Relaxed crystal structures

Ti3Sn2 (R-3m), relaxed in r2SCAN:
{"group": "R-3m", "cell": {"a": 5.805, "c": 21.777}, "sites": [["Ti", "18h", 0.4994, 0.5006, 0.1094], ["Sn", "6c", 0, 0, 0.1077], ["Sn", "6c", 0, 0, 0.3327]]}

Nb3Sn2 (R-3m), relaxed in r2SCAN:
{"group": "R-3m", "cell": {"a": 5.809, "c": 21.935}, "sites": [["Nb", "18h", 0.4992, 0.5008, 0.1101], ["Sn", "6c", 0, 0, 0.1016], ["Sn", "6c", 0, 0, 0.3326]]}

Ti3Rh4Sn4 (R-3m), relaxed in r2SCAN:
{"group": "R-3m", "cell": {"a": 4.34, "c": 38.013}, "sites": [["Ti", "3a", 0, 0, 0], ["Ti", "6c", 0, 0, 0.4265], ["Rh", "6c", 0, 0, 0.3561], ["Rh", "6c", 0, 0, 0.2158], ["Sn", "6c", 0, 0, 0.2842], ["Sn", "6c", 0, 0, 0.1432]]}

Ti3Ru4Sn4 (R-3m), relaxed in r2SCAN:
{"group": "R-3m", "cell": {"a": 4.412, "c": 36.993}, "sites": [["Ti", "3a", 0, 0, 0], ["Ti", "6c", 0, 0, 0.4253], ["Ru", "6c", 0, 0, 0.3566], ["Ru", "6c", 0, 0, 0.2123], ["Sn", "6c", 0, 0, 0.2837], ["Sn", "6c", 0, 0, 0.138]]}

Ti2Rh4Sn3 (R-3m), relaxed in r2SCAN:
{"group": "R-3m", "cell": {"a": 4.432, "c": 27.276}, "sites": [["Sn", "3a", 0, 0, 0], ["Sn", "6c", 0, 0, 0.1992], ["Rh", "6c", 0, 0, 0.0979], ["Rh", "6c", 0, 0, 0.3009], ["Ti", "6c", 0, 0, 0.4009]]}

Mg2Rh4Sn3 (R-3m), relaxed in r2SCAN:
{"group": "R-3m", "cell": {"a": 4.452, "c": 26.989}, "sites": [["Sn", "3a", 0, 0, 0], ["Sn", "6c", 0, 0, 0.2], ["Rh", "6c", 0, 0, 0.1], ["Rh", "6c", 0, 0, 0.3009], ["Mg", "6c", 0, 0, 0.4028]]}

Li2Rh4Sn3 (R-3m), relaxed in r2SCAN:
{"group": "R-3m", "cell": {"a": 4.369, "c": 26.714}, "sites": [["Sn", "3a", 0, 0, 0], ["Sn", "6c", 0, 0, 0.2018], ["Rh", "6c", 0, 0, 0.1007], ["Rh", "6c", 0, 0, 0.3006], ["Li", "6c", 0, 0, 0.4017]]}

Ti3Ru2Rh2Sn4 (R-3m), relaxed in r2SCAN:
{"group": "R-3m", "cell": {"a": 4.37, "c": 37.654}, "sites": [["Ti", "3a", 0, 0, 0], ["Ti", "6c", 0, 0, 0.4239], ["Ru", "6c", 0, 0, 0.3562], ["Rh", "6c", 0, 0, 0.2153], ["Sn", "6c", 0, 0, 0.2844], ["Sn", "6c", 0, 0, 0.143]]}

Ti4Rh5Sn6 (R-3m), relaxed in r2SCAN:
{"group": "R-3m", "cell": {"a": 4.338, "c": 54.199}, "sites": [["Rh", "3a", 0, 0, 0], ["Rh", "6c", 0, 0, 0.2013], ["Rh", "6c", 0, 0, 0.3999], ["Ti", "6c", 0, 0, 0.051], ["Ti", "6c", 0, 0, 0.448], ["Sn", "6c", 0, 0, 0.1506], ["Sn", "6c", 0, 0, 0.2502], ["Sn", "6c", 0, 0, 0.3513]]}

Ti5Rh6Sn6 (R-3m), relaxed in r2SCAN:
{"group": "R-3m", "cell": {"a": 4.333, "c": 59.428}, "sites": [["Ti", "3a", 0, 0, 0], ["Ti", "6c", 0, 0, 0.2729], ["Ti", "6c", 0, 0, 0.4525], ["Rh", "6c", 0, 0, 0.3191], ["Rh", "6c", 0, 0, 0.4089], ["Rh", "6c", 0, 0, 0.1352], ["Sn", "6c", 0, 0, 0.365], ["Sn", "6c", 0, 0, 0.0903], ["Sn", "6c", 0, 0, 0.1813]]}
